Computed properties of SnTaNbS4O2 (Cm)

SnTaNbS4O2 was modelled from SnTaNbO6 (Cm; itself a constructed crystal) by replacing 66.7% of the O by S in an ordered pattern.

r2SCAN: meta-GGA DFT (our DFT code), gave the structure
PBEsol: plane-wave DFT (our DFT code), relaxed for itself
SevenNet-0: machine-learned potential, relaxed for itself

Computing times, on virtual CPUs of a shared AMD EPYC server
Method | k-points | One run
r2SCAN (our DFT code) | 10×10×5 | 4 min on 1 CPU
r2SCAN (VASP) | 10×10×5 | not given
PBEsol (our DFT code) | 10×10×5 | 2.2 min on 1 CPU
revTPSS (VASP) | 10×10×5 | not given
mTASK (VASP) | 10×10×5 | not given
SevenNet-0 | n/a | under 1 s on 1 CPU
One run is the wall time to compute the 9-atom cell from scratch, at fixed geometry with those k-points, plus any analysis of its bands, orbitals and charges, which differs between methods.

The formation energy's elemental references include the S8 molecule. The density of states is a broadened average over interpolated bands, and can be 20% or more from the value at the Fermi level itself.

The crystal is monoclinic (Cm). Its primitive cell in JSON:
{"lattice_angstrom": [[6.0657, 0.2628, 0.1827], [4.6769, 3.8714, 0.1827], [-3.1568, -1.2149, 7.9184]], "species": ["S", "S", "S", "S", "O", "O", "Nb", "Sn", "Ta"], "fractional": [[0.014, 0.014, 0.7043], [0.3233, 0.3233, 0.8999], [0.691, 0.691, 0.1485], [0.998, 0.998, 0.3429], [0.2947, 0.2947, 0.4689], [0.7126, 0.7126, 0.5844], [0.8223, 0.8223, 0.4186], [0.0044, 0.0044, 0.018], [0.1883, 0.1883, 0.6249]]}

Method | Formation energy (eV/atom) | Volume per atom (Å³) | Bulk modulus (GPa) | Density of states within 0.4 eV of E_F (states/eV per atom)
r2SCAN | −1.472 | 19.85 | n/a | 0.24
PBEsol | −1.337 | 19.33 | n/a | 0.28
SevenNet-0 | −1.335 | 20.53 | 54 | n/a

It has no band gap in r2SCAN, and the states at the Fermi level are mainly Nb d and Ta d.

At 0 K, SevenNet-0 finds no imaginary vibration in a supercell of 72 atoms.